Relaxed crystal structures

Sn3Se4 (R-3m), relaxed in r2SCAN:
{"group": "R-3m", "cell": {"a": 4.068, "c": 39.951}, "sites": [["Sn", "3a", 0, 0, 0], ["Sn", "6c", 0, 0, 0.242], ["Se", "6c", 0, 0, 0.1275], ["Se", "6c", 0, 0, 0.3746]]}

Sn3Se4 (Pbam), relaxed in r2SCAN:
{"group": "Pbam", "cell": {"a": 8.873, "b": 11.894, "c": 3.991}, "sites": [["Sn", "2a", 0, 0, 0], ["Sn", "4h", 0.155, 0.3032, 0.5], ["Se", "4h", 0.191, 0.0704, 0.5], ["Se", "4g", 0.3724, 0.2935, 0]]}
